Relaxed surfaces of AuHg2PO4 (Pbam)

Miller indices refer to the conventional cell with roughly a = 8.6 Å, b = 9.4 Å, c = 6.3 Å. A slab's termination, or an adsorbate's site, needn't be the most stable one. Unless it was free, the lattice is the bulk crystal's, which may come from another functional.

A (021) slab (12 Au, 24 Hg, 48 O and 12 P atoms), relaxed in r2SCAN with the first 32 atoms held:
96
Lattice="8.6224 0 0 0 15.5974 0 0 0 24.0712" pbc="T T F"
O 2.879 3.68 10.863
O 4.782 5.306 10.857
O 1.432 11.478 10.863
O 8.152 13.105 10.857
Hg 2.122 1.538 10.975
Au 4.643 7.671 10.986
Hg 2.189 9.337 10.975
Au 8.291 15.47 10.986
O 7.621 3.932 11.199
O 5.313 11.731 11.199
Hg 6.501 1.924 11.487
Hg 6.433 9.723 11.487
O 0.471 5.9 11.646
O 3.84 13.699 11.646
P 3.959 4.352 11.757
P 0.352 12.151 11.757
P 8.27 4.772 12.314
P 4.663 12.57 12.314
O 4.782 3.223 12.425
O 8.152 11.022 12.425
Hg 2.189 7.2 12.584
Hg 2.122 14.999 12.584
O 3.309 5.192 12.872
O 1.002 12.99 12.872
Au 0.331 1.452 13.085
Hg 6.433 7.585 13.096
Au 3.98 9.251 13.085
Hg 6.501 15.384 13.096
O 0.471 3.818 13.214
O 7.19 5.444 13.208
O 3.84 11.616 13.214
O 5.744 13.243 13.208
O 1.314 0.625 7.002
O 8.077 2.243 6.977
O 2.997 8.424 7.002
O 4.857 10.041 6.977
O 5.192 0.928 7.388
Au 7.972 4.292 7.406
O 7.741 8.727 7.388
Au 4.962 12.09 7.406
O 3.913 3.008 7.803
O 0.399 10.806 7.803
P 0.284 1.351 7.915
Hg 2.004 6.858 7.928
Hg 6.811 6.885 7.94
P 4.027 9.15 7.915
Hg 2.307 14.656 7.928
Hg 6.123 14.684 7.94
P 4.565 1.794 8.493
Hg 2.211 4.139 8.461
P 8.369 9.592 8.493
Hg 2.1 11.937 8.461
O 8.074 0.252 8.656
O 4.859 8.051 8.656
O 0.977 2.21 9
O 3.334 10.009 9
Hg 5.965 4.604 9.121
Hg 6.969 12.403 9.121
O 3.631 0.91 9.343
O 0.68 8.708 9.343
O 5.659 2.406 9.444
O 7.275 10.205 9.444
Au 0.248 5.657 9.488
Au 4.063 13.456 9.488
Au 4.559 3.467 14.583
O 1.347 6.718 14.627
Au 8.374 11.265 14.583
O 2.964 14.516 14.627
O 4.991 0.416 14.728
O 7.942 8.214 14.728
Hg 1.654 4.52 14.95
Hg 2.657 12.318 14.95
O 5.289 6.914 15.071
O 7.645 14.712 15.071
O 0.548 1.073 15.415
O 3.763 8.872 15.415
Hg 6.523 4.985 15.61
P 0.254 7.33 15.578
Hg 6.411 12.784 15.61
P 4.057 15.129 15.578
Hg 2.499 2.238 16.131
Hg 6.315 2.266 16.144
Hg 1.812 10.037 16.131
Hg 6.619 10.065 16.144
P 4.596 7.773 16.156
P 8.338 15.571 16.156
O 8.224 6.116 16.268
O 4.71 13.915 16.268
O 3.43 0.397 16.683
Au 3.661 4.832 16.665
O 0.881 8.196 16.683
Au 0.651 12.631 16.665
O 7.308 0.7 17.069
O 3.766 6.881 17.094
O 5.625 8.499 17.069
O 0.546 14.68 17.094

A (210) slab (12 Au, 24 Hg, 48 O and 12 P atoms), relaxed in r2SCAN with the first 36 atoms held:
96
Lattice="6.2309 0 0 0 20.6464 0 0 0 25.6426" pbc="T T F"
Hg 1.337 4.778 10.698
Hg 4.893 4.778 10.698
Hg 1.337 14.547 11.027
Hg 4.893 14.547 11.027
Au 0 8.331 11.11
O 1.812 18.108 11.208
O 4.419 18.108 11.208
O 1.812 6.887 11.621
O 4.419 6.887 11.621
O 3.115 4.006 11.886
Au 0 16.78 11.972
P 3.115 18.319 12.016
P 3.115 7.362 12.308
O 3.115 8.902 12.315
O 3.115 14.127 12.453
O 3.115 19.787 12.531
Hg 1.337 0.545 12.718
Hg 4.893 0.545 12.718
Hg 1.337 10.258 12.924
Hg 4.893 10.258 12.924
O 3.115 11.662 13.112
O 3.115 17.322 13.19
O 3.115 1.901 13.328
P 3.115 3.441 13.335
P 3.115 13.13 13.626
Au 0 14.67 13.671
O 3.115 6.797 13.756
O 1.812 3.916 14.022
O 4.419 3.916 14.022
O 1.812 13.342 14.435
O 4.419 13.342 14.435
Au 0 2.472 14.532
Hg 1.337 16.902 14.615
Hg 4.893 16.902 14.615
Hg 1.337 6.025 14.944
Hg 4.893 6.025 14.944
O 1.824 5.237 7.221
O 4.407 5.237 7.221
Hg 1.264 2.842 7.507
Hg 4.967 2.842 7.507
O 3.115 7.348 7.707
O 1.927 15.222 7.684
O 4.304 15.222 7.684
O 3.115 11.678 7.755
P 3.115 5.803 7.865
Au 0 6.499 7.948
Au 0 15.31 7.941
O 3.115 2.062 8.278
P 3.115 15.792 8.421
O 3.115 17.347 8.415
Hg 1.436 8.572 8.786
Hg 4.795 8.572 8.786
Hg 1.274 18.618 8.833
Hg 4.956 18.618 8.833
O 3.115 20.207 8.78
P 3.115 11.409 9.195
P 3.115 0.931 9.447
O 3.115 5.401 9.363
O 3.115 9.782 9.433
Au 0 11.803 9.878
O 3.115 15.294 9.912
O 1.949 11.916 10.085
O 4.282 11.916 10.085
O 1.829 1.161 10.253
O 4.402 1.161 10.253
Au 0 2.533 10.253
Au 0 8.269 15.389
O 1.829 9.641 15.389
O 4.402 9.641 15.389
O 1.949 19.533 15.558
O 4.282 19.533 15.558
O 3.115 16.155 15.731
Au 0 19.646 15.764
O 3.115 1.021 16.21
P 3.115 9.872 16.195
O 3.115 5.402 16.279
P 3.115 20.04 16.447
Hg 1.274 12.831 16.809
Hg 4.956 12.831 16.809
Hg 1.436 2.231 16.856
Hg 4.795 2.231 16.856
O 3.115 11.242 16.863
O 3.115 14.102 17.228
P 3.115 15.657 17.221
O 3.115 8.74 17.365
Au 0 4.304 17.695
Au 0 16.14 17.702
P 3.115 5 17.777
O 3.115 3.455 17.936
O 3.115 19.772 17.887
O 1.927 16.227 17.958
O 4.304 16.227 17.958
Hg 1.264 7.96 18.136
Hg 4.967 7.96 18.136
O 1.824 5.565 18.421
O 4.407 5.565 18.421

A (110) slab (8 Au, 16 Hg, 32 O and 8 P atoms), relaxed in r2SCAN with the first 30 atoms held:
64
Lattice="6.2309 0 0 0 12.7408 0 0 0 26.6345" pbc="T T F"
O 1.812 0.701 11.049
O 4.419 0.701 11.049
P 3.115 7.045 11.235
Hg 1.337 4.1 11.538
Hg 4.893 4.1 11.538
O 3.115 5.577 11.701
O 1.812 7.709 11.743
O 4.419 7.709 11.743
P 3.115 1.151 11.754
O 3.115 2.706 11.792
Hg 1.337 9.999 11.972
Hg 4.893 9.999 11.972
Au 0 12.413 12.184
Au 0 6.491 12.672
O 3.115 0.563 13.177
O 3.115 10.037 13.458
Au 0 4.109 13.962
Au 0 10.928 14.45
Hg 1.337 0.602 14.662
Hg 4.893 0.602 14.662
O 3.115 7.895 14.843
O 1.812 2.891 14.892
O 4.419 2.891 14.892
O 3.115 5.023 14.933
P 3.115 9.449 14.881
Hg 1.337 6.5 15.096
Hg 4.893 6.5 15.096
P 3.115 3.555 15.4
O 1.812 9.899 15.585
O 4.419 9.899 15.585
O 3.115 4.504 7.149
O 3.115 2.135 8.254
P 3.115 3.746 8.418
Hg 1.331 7.547 8.426
Hg 4.9 7.547 8.426
O 1.823 9.741 8.375
O 4.408 9.741 8.375
Au 0 11.323 8.506
O 3.115 11.881 8.489
Hg 1.381 0.822 8.635
Hg 4.85 0.822 8.635
Au 0 5.293 8.657
P 3.115 10.428 8.942
O 1.798 3.987 9.254
O 4.433 3.987 9.254
O 3.115 7.117 9.682
O 3.115 10.263 10.483
O 3.115 0.337 16.151
O 3.115 3.483 16.952
O 1.798 6.613 17.381
O 4.433 6.613 17.381
P 3.115 0.172 17.693
Au 0 5.307 17.978
Hg 1.381 9.778 18
Hg 4.85 9.778 18
O 3.115 11.46 18.146
Au 0 12.018 18.129
Hg 1.331 3.053 18.209
Hg 4.9 3.053 18.209
P 3.115 6.854 18.217
O 1.823 0.859 18.26
O 4.408 0.859 18.26
O 3.115 8.465 18.381
O 3.115 6.096 19.486

A (111) slab (12 Au, 24 Hg, 48 O and 12 P atoms), relaxed in r2SCAN with the first 38 atoms held:
96
Lattice="10.6381 0 0 3.6495 10.6531 0 0 0 27.6055" pbc="T T F"
O 11.926 6.863 11.407
O 5.976 3.247 11.481
Hg 9.547 9.618 11.602
Hg 4.431 10.37 11.557
O 4.352 6.088 11.678
O 9.04 2.472 11.752
Hg 2.403 4.856 11.906
O 6.309 7.537 12.238
O 4.003 8.422 12.648
O 9.47 0.206 12.711
P 4.878 7.137 12.675
P 8.944 1.615 13.038
Au 3.071 2.406 13.009
Au 10.752 7.549 13.351
O 1.896 0.405 13.507
O 7.497 4.641 13.48
Hg 7.98 8.59 13.511
O 7.513 1.471 13.613
Hg 5.842 3.113 13.791
Hg 11.474 3.828 13.815
O 9.803 5.47 13.993
O 9.819 2.3 14.125
O 4.782 6.536 14.098
Hg 12.986 9.004 14.094
Au 10.214 10.046 14.255
Au 3.608 4.535 14.596
P 8.373 5.326 14.567
O 7.846 6.736 14.894
P 5.449 10.457 14.931
O 6.325 9.172 14.958
O 4.019 10.057 15.368
Hg 4.275 2.085 15.7
O 2.326 0.853 15.928
O 8.276 4.469 15.853
Hg 5.897 7.224 16.049
Hg 11.419 7.976 16.003
O 11.34 3.694 16.125
O 5.391 0.078 16.199
O 1.873 5.137 7.245
O 7.765 8.151 7.399
O 1.846 2.642 7.683
Hg 5.899 7.246 7.816
O 9.662 9.691 7.77
O 7.343 10.62 7.941
Hg 3.517 6.278 7.969
Hg 3.814 2.572 8.137
P 8.258 9.373 8.233
O 10.498 3.986 8.283
P 1.412 4.07 8.254
Hg 7.645 0.247 8.426
Au 9.585 2.018 8.503
Au 7.016 4.551 8.929
O 5.645 2.804 9.036
Hg 9.322 5.93 8.982
O 11.132 6.953 8.986
Au 13.738 10.15 9.167
Hg 2.16 0.087 9.417
O 13.337 7.917 9.518
O 2.077 4.288 9.605
O 8.087 9.008 9.739
P 11.909 7.698 10.098
O 11.324 9.084 10.379
O 6.308 0.902 10.504
Au 7.32 6.772 10.512
P 5.458 2.159 10.552
O 3.97 1.871 10.764
Hg 8.16 4.362 11.365
Hg 9.156 2.58 16.241
O 2.708 5.07 16.841
Au 9.996 0.169 17.093
P 11.858 4.782 17.054
O 11.008 6.039 17.102
O 9.642 8.51 17.227
P 9.057 9.896 17.507
O 12.879 8.586 17.867
O 4.601 2.653 18
O 7.629 9.677 18.088
Hg 4.518 6.854 18.189
Au 7.228 7.444 18.438
Hg 7.995 1.011 18.623
O 11.672 4.137 18.57
O 9.834 10.641 18.619
Au 10.301 2.39 18.676
Au 7.731 4.923 19.103
Hg 9.671 6.694 19.18
O 6.818 2.955 19.323
P 5.266 2.871 19.351
P 12.708 8.221 19.372
Hg 2.864 4.369 19.469
Hg 3.161 0.663 19.636
O 2.984 6.975 19.665
O 11.304 7.903 19.836
Hg 4.429 10.349 19.79
O 4.832 4.299 19.923
O 13.201 9.443 20.206
O 4.805 1.804 20.361
